Relaxed structures from a DFT study of Ru on Mo's site at the 1/2⟨111⟩ 71° mixed dislocation in Mo (Im-3m)

They can include metastable forms and reference structures, such as a clean host or a free molecule. Learned potentials proposed many of the starting structures, and made any amorphous part.

The defect in the dipole's cell (Mo608Ru), relaxed in PBEsol with the first 426 atoms held:
609
Lattice="37.2058 0 -0.4518 1.2365 31.0146 0.4354 0 0 8.1315" pbc="T T T"
Mo 36.503 13.11 -0.17
Mo 32.739 15.192 -0.154
Mo 25.064 1.937 -0.149
Mo 32.927 1.933 -0.083
Mo 28.993 4.07 -0.117
Mo 36.82 4.25 -0.085
Mo 21.181 4.267 -0.144
Mo 25.13 6.333 -0.12
Mo 32.86 6.316 -0.112
Mo 17.371 6.608 -0.111
Mo 28.992 8.49 -0.117
Mo 36.648 8.634 -0.127
Mo 21.357 8.67 -0.1
Mo 32.789 10.741 -0.128
Mo 25.204 10.775 -0.101
Mo 28.992 12.929 -0.115
Mo 21.506 13.174 -0.055
Mo 25.257 15.262 -0.067
Mo 13.905 9.036 0.001
Mo 17.725 11.089 -0.047
Mo 21.602 17.72 0.013
Mo 25.364 19.785 -0.009
Mo 10.41 11.468 0.111
Mo 25.914 24.302 0.098
Mo 22.092 26.64 0.133
Mo 6.924 9.01 0.228
Mo 2.95 15.581 0.2
Mo 26.207 28.594 0.22
Mo 22.271 30.952 0.219
Mo 3.434 6.584 0.337
Mo 3.089 11.046 0.273
Mo 30.236 26.26 0.323
Mo 30.23 30.675 0.32
Mo 3.693 2.279 0.429
Mo 7.634 4.643 0.438
Mo 34.261 28.602 0.422
Mo 38.205 30.953 0.424
Mo 34.562 24.32 0.545
Mo 11.747 2.535 0.604
Mo 19.779 2.158 0.719
Mo 15.888 4.507 0.737
Mo 11.963 6.821 0.708
Mo 35.222 15.301 0.719
Mo 35.098 19.82 0.652
Mo 31.366 21.813 0.748
Mo 27.685 1.873 0.775
Mo 35.569 2.031 0.842
Mo 31.592 4.093 0.797
Mo 23.794 4.17 0.767
Mo 27.705 6.286 0.785
Mo 35.445 6.386 0.794
Mo 19.969 6.503 0.786
Mo 31.546 8.502 0.784
Mo 23.896 8.584 0.795
Mo 16.336 8.886 0.841
Mo 27.727 10.72 0.792
Mo 35.31 10.815 0.764
Mo 20.198 10.967 0.831
Mo 31.505 12.939 0.774
Mo 23.987 13.062 0.827
Mo 27.742 15.172 0.808
Mo 31.481 17.376 0.753
Mo 27.792 19.628 0.838
Mo 20.321 15.509 0.894
Mo 24.059 17.587 0.887
Mo 24.305 22.133 0.948
Mo 9.275 9.206 1.041
Mo 12.848 11.391 0.952
Mo 1.182 26.657 0.961
Mo 5.542 11.198 1.137
Mo 1.664 17.777 1.082
Mo 28.678 24.198 1.081
Mo 24.753 26.512 1.052
Mo 20.862 28.861 1.069
Mo 24.936 30.825 1.146
Mo 6.079 6.699 1.244
Mo 1.978 8.735 1.219
Mo 1.771 13.242 1.159
Mo 28.894 28.484 1.185
Mo 2.253 4.361 1.279
Mo 32.871 30.719 1.268
Mo 2.436 0.066 1.365
Mo 6.379 2.417 1.367
Mo 33.007 26.376 1.351
Mo 36.948 28.74 1.36
Mo 10.405 4.759 1.465
Mo 37.551 19.973 1.516
Mo 37.207 24.435 1.452
Mo 18.37 0.067 1.57
Mo 22.428 2.039 1.639
Mo 14.434 2.425 1.569
Mo 37.691 15.438 1.589
Mo 33.953 17.482 1.607
Mo 33.717 22.009 1.561
Mo 30.302 1.872 1.702
Mo 26.396 4.1 1.68
Mo 34.199 4.157 1.712
Mo 18.549 4.379 1.656
Mo 30.28 6.28 1.691
Mo 22.553 6.41 1.687
Mo 14.726 6.717 1.691
Mo 26.442 8.519 1.693
Mo 34.1 8.553 1.686
Mo 18.83 8.77 1.719
Mo 30.258 10.707 1.687
Mo 22.694 10.862 1.719
Mo 26.483 12.975 1.71
Mo 34.012 13.005 1.66
Mo 30.241 15.144 1.683
Mo 30.231 19.551 1.678
Mo 15.277 11.234 1.798
Mo 19.039 13.299 1.776
Mo 22.786 15.382 1.77
Mo 26.517 17.452 1.752
Mo 22.916 19.93 1.836
Mo 26.736 21.983 1.788
Mo 11.562 9.219 1.891
Mo 23.269 24.411 1.9
Mo 7.973 11.368 1.982
Mo 4.231 13.387 2.03
Mo 27.464 26.366 2.005
Mo 23.527 28.731 1.992
Mo 0.83 6.478 2.149
Mo 4.482 8.855 2.097
Mo 0.609 10.919 2.105
Mo 27.591 30.718 2.084
Mo 1.02 2.149 2.216
Mo 4.919 4.491 2.198
Mo 8.834 6.815 2.218
Mo 31.571 28.487 2.169
Mo 35.532 30.827 2.206
Mo 9.07 2.532 2.331
Mo 31.807 24.203 2.282
Mo 35.722 26.528 2.302
Mo 36.159 22.164 2.403
Mo 17.114 2.289 2.507
Mo 13.177 4.653 2.495
Mo 36.503 13.11 2.54
Mo 36.41 17.632 2.47
Mo 32.668 19.651 2.517
Mo 25.064 1.937 2.562
Mo 32.927 1.933 2.628
Mo 28.993 4.07 2.593
Mo 36.82 4.25 2.625
Mo 21.181 4.267 2.567
Mo 25.13 6.333 2.59
Mo 32.86 6.316 2.599
Mo 17.371 6.608 2.6
Mo 28.992 8.49 2.594
Mo 36.648 8.634 2.584
Mo 21.357 8.67 2.61
Mo 32.789 10.741 2.583
Mo 25.204 10.775 2.61
Mo 28.992 12.929 2.596
Mo 32.739 15.192 2.556
Mo 25.257 15.262 2.644
Mo 28.991 17.365 2.607
Mo 29.079 21.8 2.609
Mo 13.905 9.036 2.712
Mo 17.725 11.089 2.663
Mo 21.506 13.174 2.656
Mo 21.602 17.72 2.723
Mo 25.364 19.785 2.702
Mo 2.414 28.87 2.735
Mo 10.41 11.467 2.822
Mo 25.915 24.302 2.808
Mo 22.092 26.64 2.843
Mo 6.924 9.01 2.939
Mo 2.95 15.581 2.911
Mo 26.207 28.594 2.931
Mo 22.271 30.952 2.93
Mo 3.434 6.584 3.047
Mo 3.089 11.046 2.983
Mo 30.236 26.26 3.034
Mo 30.23 30.675 3.031
Mo 3.693 2.279 3.139
Mo 7.634 4.643 3.148
Mo 34.261 28.602 3.132
Mo 38.205 30.953 3.135
Mo 11.747 2.535 3.315
Mo 34.562 24.32 3.256
Mo 19.779 2.158 3.43
Mo 15.888 4.507 3.448
Mo 11.963 6.821 3.419
Mo 35.222 15.301 3.429
Mo 35.098 19.82 3.363
Mo 27.685 1.873 3.485
Mo 31.592 4.093 3.508
Mo 23.794 4.17 3.477
Mo 27.705 6.286 3.495
Mo 35.445 6.386 3.505
Mo 19.969 6.503 3.497
Mo 31.546 8.502 3.495
Mo 23.896 8.584 3.505
Mo 27.727 10.72 3.502
Mo 35.31 10.815 3.475
Mo 20.198 10.967 3.542
Mo 31.505 12.939 3.485
Mo 23.987 13.062 3.537
Mo 27.742 15.172 3.518
Mo 31.481 17.376 3.464
Mo 27.792 19.628 3.548
Mo 31.366 21.813 3.458
Mo 35.569 2.031 3.553
Mo 16.336 8.886 3.552
Mo 20.321 15.509 3.605
Mo 24.059 17.587 3.598
Mo 12.848 11.391 3.662
Mo 24.305 22.133 3.658
Mo 1.182 26.657 3.671
Mo 9.274 9.205 3.752
Mo 5.542 11.198 3.848
Mo 1.664 17.777 3.792
Mo 28.677 24.197 3.791
Mo 24.753 26.512 3.762
Mo 20.862 28.861 3.78
Mo 1.978 8.735 3.929
Mo 1.771 13.242 3.869
Mo 28.894 28.484 3.895
Mo 24.936 30.825 3.857
Mo 2.253 4.361 3.99
Mo 6.079 6.699 3.954
Mo 32.871 30.719 3.978
Mo 2.436 0.066 4.075
Mo 6.379 2.417 4.078
Mo 33.007 26.376 4.062
Mo 36.948 28.74 4.071
Mo 10.405 4.759 4.176
Mo 37.551 19.973 4.227
Mo 37.207 24.435 4.163
Mo 18.37 0.067 4.28
Mo 22.428 2.039 4.349
Mo 14.434 2.425 4.279
Mo 37.691 15.438 4.299
Mo 33.953 17.482 4.318
Mo 33.717 22.009 4.271
Mo 30.302 1.872 4.413
Mo 26.396 4.1 4.39
Mo 34.199 4.157 4.423
Mo 18.549 4.379 4.367
Mo 30.28 6.28 4.402
Mo 22.553 6.41 4.398
Mo 14.726 6.717 4.402
Mo 26.442 8.519 4.404
Mo 34.1 8.553 4.396
Mo 18.83 8.77 4.429
Mo 30.258 10.707 4.397
Mo 22.694 10.862 4.429
Mo 26.483 12.975 4.42
Mo 34.012 13.005 4.37
Mo 30.241 15.144 4.393
Mo 30.231 19.551 4.388
Mo 15.277 11.234 4.509
Mo 19.039 13.299 4.487
Mo 22.786 15.382 4.48
Mo 26.517 17.452 4.462
Mo 22.916 19.93 4.547
Mo 26.736 21.983 4.498
Mo 11.562 9.219 4.602
Mo 23.269 24.411 4.61
Mo 7.973 11.368 4.693
Mo 4.231 13.387 4.741
Mo 27.464 26.366 4.715
Mo 23.527 28.731 4.703
Mo 4.482 8.855 4.808
Mo 0.609 10.919 4.816
Mo 27.591 30.718 4.794
Mo 1.02 2.149 4.926
Mo 4.919 4.491 4.909
Mo 0.83 6.478 4.86
Mo 8.834 6.815 4.928
Mo 31.571 28.487 4.879
Mo 35.532 30.827 4.917
Mo 9.07 2.532 5.041
Mo 31.806 24.204 4.992
Mo 35.722 26.528 5.012
Mo 36.159 22.164 5.113
Mo 17.114 2.289 5.218
Mo 13.177 4.653 5.205
Mo 36.41 17.632 5.18
Mo 32.668 19.651 5.228
Mo 25.064 1.937 5.272
Mo 32.927 1.933 5.338
Mo 28.993 4.07 5.304
Mo 36.82 4.25 5.336
Mo 21.181 4.267 5.277
Mo 25.13 6.333 5.301
Mo 32.86 6.316 5.309
Mo 17.371 6.608 5.31
Mo 28.992 8.49 5.304
Mo 36.648 8.634 5.294
Mo 21.357 8.67 5.321
Mo 32.788 10.741 5.293
Mo 25.204 10.775 5.32
Mo 28.992 12.929 5.307
Mo 36.503 13.11 5.251
Mo 32.739 15.192 5.267
Mo 28.991 17.365 5.318
Mo 29.079 21.8 5.319
Mo 13.905 9.036 5.422
Mo 17.725 11.089 5.374
Mo 21.506 13.174 5.366
Mo 25.257 15.262 5.354
Mo 21.602 17.721 5.434
Mo 25.364 19.785 5.412
Mo 2.414 28.87 5.445
Mo 10.41 11.467 5.532
Mo 25.914 24.302 5.519
Mo 6.924 9.01 5.649
Mo 2.95 15.581 5.621
Mo 22.092 26.64 5.554
Mo 26.207 28.594 5.641
Mo 22.271 30.952 5.64
Mo 3.089 11.046 5.694
Mo 30.235 26.26 5.744
Mo 30.23 30.675 5.741
Mo 3.693 2.279 5.85
Mo 3.434 6.584 5.758
Mo 34.261 28.602 5.843
Mo 38.205 30.953 5.845
Mo 7.634 4.642 5.859
Mo 11.747 2.535 6.025
Mo 34.561 24.32 5.966
Mo 19.779 2.158 6.14
Mo 11.963 6.821 6.129
Mo 35.222 15.301 6.14
Mo 35.098 19.82 6.073
Mo 27.685 1.873 6.196
Mo 31.592 4.093 6.218
Mo 23.794 4.17 6.188
Mo 15.888 4.507 6.158
Mo 27.705 6.286 6.206
Mo 35.445 6.386 6.215
Mo 19.969 6.503 6.207
Mo 31.546 8.502 6.205
Mo 23.896 8.584 6.216
Mo 27.727 10.72 6.213
Mo 35.31 10.815 6.185
Mo 31.505 12.939 6.195
Mo 23.987 13.062 6.248
Mo 27.742 15.172 6.229
Mo 31.481 17.376 6.174
Mo 31.366 21.813 6.169
Mo 35.569 2.031 6.263
Mo 16.336 8.886 6.262
Mo 20.198 10.967 6.252
Mo 20.321 15.509 6.315
Mo 24.059 17.587 6.308
Mo 27.792 19.628 6.259
Mo 12.848 11.39 6.373
Mo 24.305 22.133 6.369
Mo 1.182 26.657 6.382
Mo 9.274 9.206 6.463
Mo 1.664 17.777 6.503
Mo 28.677 24.197 6.502
Mo 24.753 26.512 6.473
Mo 20.862 28.861 6.49
Mo 1.978 8.735 6.64
Mo 5.542 11.198 6.558
Mo 1.771 13.242 6.58
Mo 28.894 28.484 6.606
Mo 24.936 30.826 6.567
Mo 2.253 4.361 6.7
Mo 6.079 6.699 6.665
Mo 32.871 30.719 6.689
Mo 2.436 0.066 6.786
Mo 6.379 2.417 6.789
Mo 33.007 26.376 6.772
Mo 36.948 28.74 6.781
Mo 10.405 4.758 6.887
Mo 37.551 19.973 6.937
Mo 37.207 24.435 6.873
Mo 18.37 0.067 6.991
Mo 14.434 2.425 6.99
Mo 37.691 15.438 7.009
Mo 33.953 17.482 7.028
Mo 33.717 22.009 6.981
Mo 30.302 1.872 7.124
Mo 22.428 2.039 7.06
Mo 26.396 4.1 7.101
Mo 34.199 4.157 7.134
Mo 18.549 4.379 7.078
Mo 30.28 6.28 7.113
Mo 22.553 6.41 7.109
Mo 14.726 6.717 7.113
Mo 26.442 8.519 7.115
Mo 34.1 8.553 7.107
Mo 18.83 8.77 7.14
Mo 30.258 10.707 7.108
Mo 22.694 10.862 7.14
Mo 26.483 12.975 7.131
Mo 34.012 13.005 7.081
Mo 30.241 15.144 7.104
Mo 30.231 19.551 7.098
Mo 15.277 11.234 7.22
Mo 19.039 13.299 7.198
Mo 22.786 15.382 7.191
Mo 26.517 17.452 7.172
Mo 26.736 21.983 7.208
Mo 11.562 9.219 7.313
Mo 22.916 19.93 7.257
Mo 23.269 24.411 7.32
Mo 7.973 11.368 7.404
Mo 27.464 26.366 7.425
Mo 23.527 28.731 7.413
Mo 4.482 8.855 7.519
Mo 0.609 10.919 7.527
Mo 4.231 13.387 7.452
Mo 27.591 30.718 7.504
Mo 1.02 2.149 7.637
Mo 4.919 4.491 7.62
Mo 0.83 6.478 7.571
Mo 8.834 6.815 7.639
Mo 31.571 28.487 7.589
Mo 35.532 30.827 7.627
Mo 31.807 24.204 7.702
Mo 35.722 26.528 7.722
Mo 9.07 2.532 7.752
Mo 36.159 22.164 7.823
Mo 17.114 2.289 7.929
Mo 13.177 4.653 7.916
Mo 36.41 17.632 7.89
Mo 32.668 19.651 7.938
Mo 28.991 17.365 8.028
Mo 29.078 21.8 8.029
Mo 2.414 28.87 8.156
Mo 14.124 13.567 0.037
Mo 17.855 15.637 0.018
Mo 10.4 15.876 0.106
Mo 21.81 22.249 0.07
Mo 6.689 13.537 0.182
Mo 7.771 0.299 0.521
Mo 15.705 0.193 0.642
Mo 16.581 13.433 0.902
Mo 5.073 28.986 0.947
Mo 9.161 13.644 1.036
Mo 12.898 15.849 0.981
Mo 16.653 17.958 0.962
Mo 9.138 18.082 1.016
Mo 20.442 20.052 0.958
Mo 5.334 20.204 1.024
Mo 12.922 20.285 0.993
Mo 1.458 22.284 1.022
Mo 16.743 22.435 0.995
Mo 9.078 22.518 0.999
Mo 20.671 24.515 1.003
Mo 5.199 24.632 0.994
Mo 12.943 24.747 0.997
Mo 16.845 26.847 1.021
Mo 9.051 26.923 0.992
Mo 12.955 29.142 1.013
Mo 5.42 15.719 1.071
Mo 10.411 0.343 1.469
Mo 19.135 17.845 1.843
Mo 11.65 13.654 1.893
Mo 7.902 15.826 1.943
Mo 15.385 15.756 1.855
Mo 11.65 18.096 1.903
Mo 15.432 20.246 1.89
Mo 7.859 20.28 1.917
Mo 19.284 22.349 1.889
Mo 3.993 22.384 1.915
Ru 11.649 22.529 1.903
Mo 7.786 24.699 1.9
Mo 15.506 24.682 1.909
Mo 3.822 26.768 1.873
Mo 19.46 26.752 1.932
Mo 11.648 26.941 1.905
Mo 7.715 29.086 1.872
Mo 15.577 29.082 1.936
Mo 4.139 17.908 1.959
Mo 5.11 0.191 2.293
Mo 13.049 0.3 2.415
Mo 14.123 13.568 2.748
Mo 17.855 15.638 2.729
Mo 10.401 15.877 2.817
Mo 6.631 18.016 2.84
Mo 14.157 18.047 2.788
Mo 2.827 20.1 2.846
Mo 17.945 20.157 2.78
Mo 10.376 20.298 2.816
Mo 21.81 22.249 2.781
Mo 6.545 22.465 2.813
Mo 14.216 22.5 2.811
Mo 2.606 24.541 2.802
Mo 18.086 24.608 2.812
Mo 10.353 24.752 2.813
Mo 6.444 26.86 2.787
Mo 14.243 26.916 2.818
Mo 10.34 29.144 2.797
Mo 6.689 13.537 2.893
Mo 18.212 28.979 2.859
Mo 7.77 0.3 3.232
Mo 15.705 0.193 3.353
Mo 16.581 13.433 3.612
Mo 9.16 13.643 3.747
Mo 12.899 15.848 3.691
Mo 16.653 17.958 3.672
Mo 9.133 18.074 3.729
Mo 20.443 20.052 3.668
Mo 5.334 20.205 3.735
Mo 12.901 20.322 3.692
Mo 1.458 22.284 3.732
Mo 16.752 22.435 3.708
Mo 9.123 22.516 3.697
Mo 20.672 24.515 3.713
Mo 5.198 24.631 3.704
Mo 12.922 24.707 3.695
Mo 16.845 26.847 3.731
Mo 9.046 26.931 3.705
Mo 5.072 28.987 3.657
Mo 12.955 29.143 3.723
Mo 5.419 15.718 3.781
Mo 10.41 0.342 4.179
Mo 11.649 13.655 4.603
Mo 15.384 15.758 4.565
Mo 19.135 17.846 4.554
Mo 11.649 18.094 4.613
Mo 15.434 20.245 4.599
Mo 7.856 20.279 4.626
Mo 19.28 22.349 4.6
Mo 3.995 22.384 4.625
Mo 11.649 22.528 4.625
Mo 7.784 24.7 4.61
Mo 15.509 24.684 4.618
Mo 3.822 26.769 4.584
Mo 19.46 26.751 4.642
Mo 11.649 26.945 4.615
Mo 7.717 29.082 4.583
Mo 15.576 29.08 4.647
Mo 7.904 15.829 4.654
Mo 4.139 17.908 4.67
Mo 5.11 0.191 5.004
Mo 13.05 0.3 5.126
Mo 17.855 15.638 5.439
Mo 14.123 13.568 5.458
Mo 10.4 15.875 5.528
Mo 14.153 18.054 5.495
Mo 17.947 20.157 5.492
Mo 10.386 20.315 5.521
Mo 21.809 22.249 5.491
Mo 6.554 22.465 5.518
Mo 14.195 22.499 5.514
Mo 2.606 24.541 5.512
Mo 18.088 24.609 5.523
Mo 10.363 24.735 5.516
Mo 6.442 26.861 5.498
Mo 14.238 26.908 5.523
Mo 10.34 29.146 5.508
Mo 6.689 13.537 5.603
Mo 6.63 18.015 5.552
Mo 2.827 20.1 5.556
Mo 18.212 28.979 5.57
Mo 7.77 0.299 5.943
Mo 15.704 0.192 6.064
Mo 16.581 13.434 6.323
Mo 12.899 15.847 6.4
Mo 16.654 17.957 6.381
Mo 9.142 18.09 6.441
Mo 20.442 20.052 6.379
Mo 5.332 20.204 6.444
Mo 12.912 20.302 6.421
Mo 1.459 22.284 6.443
Mo 16.733 22.435 6.421
Mo 9.1 22.516 6.427
Mo 20.671 24.515 6.424
Mo 5.197 24.632 6.414
Mo 12.933 24.728 6.426
Mo 16.847 26.848 6.442
Mo 9.056 26.915 6.418
Mo 5.073 28.986 6.368
Mo 12.955 29.144 6.434
Mo 9.161 13.643 6.457
Mo 5.42 15.719 6.492
Mo 10.412 0.342 6.89
Mo 11.65 13.655 7.314
Mo 15.383 15.76 7.275
Mo 19.134 17.845 7.264
Mo 11.65 18.094 7.325
Mo 15.434 20.245 7.312
Mo 7.856 20.279 7.338
Mo 19.282 22.349 7.31
Mo 3.998 22.384 7.335
Mo 11.649 22.529 7.317
Mo 7.784 24.701 7.322
Mo 15.509 24.683 7.33
Mo 3.822 26.768 7.295
Mo 11.647 26.945 7.327
Mo 7.716 29.084 7.293
Mo 7.903 15.828 7.364
Mo 4.139 17.909 7.38
Mo 19.459 26.752 7.353
Mo 15.575 29.078 7.357
Mo 5.109 0.192 7.714
Mo 13.05 0.301 7.836
Mo 14.162 18.037 8.207
Mo 17.946 20.158 8.201
Mo 6.535 22.465 8.231
Mo 14.172 22.5 8.244
Mo 2.605 24.54 8.223
Mo 18.086 24.608 8.233
Mo 10.375 24.714 8.246
Mo 6.444 26.86 8.208
Mo 14.248 26.924 8.236
Mo 10.34 29.144 8.218
Mo 6.631 18.015 8.261
Mo 2.826 20.1 8.267
Mo 10.397 20.336 8.25
Mo 18.213 28.98 8.28

The defect in the perfect supercell (Mo215Ru), relaxed in PBEsol with the first 36 atoms held:
216
Lattice="20.444 0 -0.9035 11.4997 19.9182 0 0 0 8.1315" pbc="T T T"
Mo 7.667 8.853 0
Mo 11.5 11.066 0
Mo 23 13.279 0
Mo 19.166 15.492 0
Mo 10.222 8.853 0.904
Mo 6.389 11.066 0.904
Mo 17.889 13.279 0.904
Mo 21.722 15.492 0.904
Mo 8.944 6.639 1.807
Mo 8.944 11.066 1.807
Mo 20.444 13.279 1.807
Mo 20.444 17.705 1.807
Mo 7.667 8.853 2.711
Mo 11.5 11.066 2.711
Mo 23 13.279 2.711
Mo 19.166 15.492 2.711
Mo 10.222 8.853 3.614
Mo 6.389 11.066 3.614
Mo 17.889 13.279 3.614
Mo 21.722 15.492 3.614
Mo 8.944 6.639 4.518
Mo 8.944 11.066 4.518
Mo 20.444 13.279 4.518
Mo 20.444 17.705 4.518
Mo 7.667 8.853 5.421
Mo 11.5 11.066 5.421
Mo 23 13.279 5.421
Mo 19.166 15.492 5.421
Mo 10.222 8.853 6.325
Mo 6.389 11.066 6.325
Mo 17.889 13.279 6.325
Mo 21.722 15.492 6.325
Mo 8.944 6.639 7.228
Mo 8.944 11.066 7.228
Mo 20.444 13.279 7.228
Mo 20.444 17.705 7.228
Mo 7.665 0 0.001
Mo 15.338 0.004 0.001
Mo 3.83 2.213 0.001
Mo 11.5 2.213 0
Ru 19.166 2.212 0
Mo 7.666 4.426 0.001
Mo 15.338 4.424 0
Mo 22.994 4.423 0
Mo 3.831 6.638 0
Mo 11.499 6.639 0.001
Mo 19.167 6.633 0
Mo 15.333 8.853 0.001
Mo 23.001 8.854 -0.001
Mo 19.166 11.065 0
Mo 7.667 13.28 0.001
Mo 15.333 13.279 0
Mo 11.498 15.494 0.001
Mo 26.832 15.491 0.002
Mo 15.331 17.707 0.001
Mo 23 17.706 0.001
Mo 30.665 17.713 0.001
Mo 2.55 0.003 0.904
Mo 10.223 0 0.903
Mo 6.389 2.213 0.905
Mo 14.058 2.213 0.903
Mo 10.223 4.426 0.903
Mo 17.88 4.442 0.91
Mo 6.389 6.639 0.903
Mo 14.057 6.638 0.904
Mo 21.72 6.637 0.902
Mo 17.89 8.851 0.904
Mo 14.056 11.066 0.904
Mo 21.721 11.065 0.903
Mo 10.222 13.28 0.904
Mo 25.556 13.28 0.904
Mo 14.056 15.492 0.904
Mo 17.889 17.706 0.904
Mo 25.557 17.707 0.904
Mo 29.38 19.906 0.91
Mo 5.109 0.001 1.807
Mo 12.779 0.001 1.808
Mo 20.43 0.025 1.791
Mo 1.292 2.213 1.812
Mo 8.945 2.213 1.808
Mo 16.636 2.214 1.792
Mo 5.109 4.426 1.807
Mo 12.779 4.426 1.807
Mo 20.43 4.402 1.79
Mo 16.608 6.645 1.81
Mo 5.111 8.852 1.807
Mo 12.778 8.853 1.808
Mo 20.444 8.851 1.806
Mo 16.611 11.065 1.808
Mo 24.277 11.066 1.808
Mo 12.777 13.28 1.807
Mo 8.945 15.494 1.808
Mo 16.61 15.493 1.807
Mo 24.278 15.492 1.809
Mo 12.775 17.707 1.806
Mo 28.107 17.7 1.812
Mo 7.667 0 2.711
Mo 15.335 0.003 2.711
Mo 3.839 2.213 2.714
Mo 11.501 2.213 2.711
Mo 19.164 2.213 2.721
Mo 7.667 4.426 2.711
Mo 15.336 4.425 2.711
Mo 22.996 4.426 2.709
Mo 3.832 6.638 2.71
Mo 11.501 6.639 2.711
Mo 19.167 6.637 2.71
Mo 15.335 8.85 2.712
Mo 22.999 8.852 2.71
Mo 19.166 11.065 2.71
Mo 7.666 13.28 2.712
Mo 15.333 13.28 2.711
Mo 11.499 15.494 2.711
Mo 26.835 15.496 2.713
Mo 15.331 17.707 2.711
Mo 23.001 17.706 2.711
Mo 30.666 17.709 2.71
Mo 2.553 0.001 3.613
Mo 10.223 0 3.615
Mo 17.891 0.005 3.614
Mo 6.386 2.213 3.615
Mo 14.065 2.214 3.61
Mo 21.717 2.214 3.612
Mo 10.223 4.426 3.614
Mo 17.891 4.423 3.612
Mo 6.388 6.639 3.614
Mo 14.056 6.639 3.615
Mo 21.716 6.629 3.608
Mo 17.889 8.852 3.615
Mo 14.056 11.065 3.615
Mo 21.721 11.065 3.614
Mo 10.221 13.28 3.615
Mo 25.556 13.28 3.615
Mo 14.054 15.493 3.614
Mo 17.888 17.706 3.614
Mo 25.555 17.706 3.616
Mo 5.11 0.001 4.519
Mo 12.778 0.001 4.517
Mo 20.441 0.004 4.521
Mo 8.944 2.213 4.518
Mo 16.615 2.214 4.52
Mo 5.11 4.426 4.519
Mo 12.778 4.426 4.517
Mo 20.442 4.423 4.519
Mo 16.617 6.629 4.524
Mo 5.111 8.852 4.517
Mo 12.778 8.852 4.518
Mo 20.444 8.853 4.516
Mo 16.611 11.066 4.518
Mo 24.277 11.065 4.518
Mo 12.778 13.28 4.517
Mo 8.944 15.493 4.519
Mo 16.61 15.493 4.518
Mo 24.278 15.493 4.519
Mo 12.771 17.716 4.512
Mo 28.116 17.717 4.525
Mo 7.666 0 5.421
Mo 15.336 0.002 5.423
Mo 3.823 2.214 5.426
Mo 11.502 2.214 5.421
Mo 19.169 2.216 5.412
Mo 7.666 4.426 5.421
Mo 15.336 4.426 5.423
Mo 3.833 6.639 5.42
Mo 11.5 6.639 5.421
Mo 19.166 6.637 5.422
Mo 22.998 8.849 5.42
Mo 15.334 8.852 5.422
Mo 19.167 11.064 5.421
Mo 7.667 13.28 5.422
Mo 15.333 13.28 5.421
Mo 11.5 15.493 5.421
Mo 26.833 15.494 5.423
Mo 15.332 17.706 5.42
Mo 23 17.706 5.422
Mo 30.666 17.709 5.423
Mo 2.552 0.002 6.326
Mo 10.222 0.001 6.325
Mo 17.902 0.025 6.343
Mo 6.387 2.213 6.326
Mo 14.049 2.214 6.322
Mo 21.696 2.213 6.341
Mo 2.553 4.424 6.325
Mo 10.222 4.426 6.324
Mo 17.903 4.402 6.341
Mo 6.388 6.639 6.325
Mo 14.056 6.638 6.325
Mo 21.726 6.646 6.321
Mo 17.889 8.851 6.325
Mo 14.056 11.065 6.324
Mo 21.722 11.066 6.324
Mo 10.223 13.28 6.325
Mo 25.555 13.279 6.325
Mo 14.054 15.496 6.324
Mo 17.887 17.706 6.325
Mo 25.557 17.707 6.326
Mo 5.109 0.001 7.228
Mo 12.78 0.001 7.229
Mo 8.944 2.213 7.228
Mo 16.596 2.214 7.224
Mo 5.109 4.426 7.229
Mo 12.78 4.426 7.229
Mo 20.452 4.44 7.223
Mo 16.613 6.638 7.23
Mo 5.111 8.853 7.227
Mo 12.778 8.852 7.229
Mo 20.444 8.851 7.228
Mo 16.611 11.065 7.228
Mo 24.277 11.065 7.228
Mo 12.778 13.28 7.228
Mo 8.944 15.495 7.23
Mo 16.611 15.492 7.228
Mo 24.278 15.493 7.229
Mo 12.781 17.7 7.226
Mo 28.113 17.708 7.231
Mo 11.508 19.904 8.127
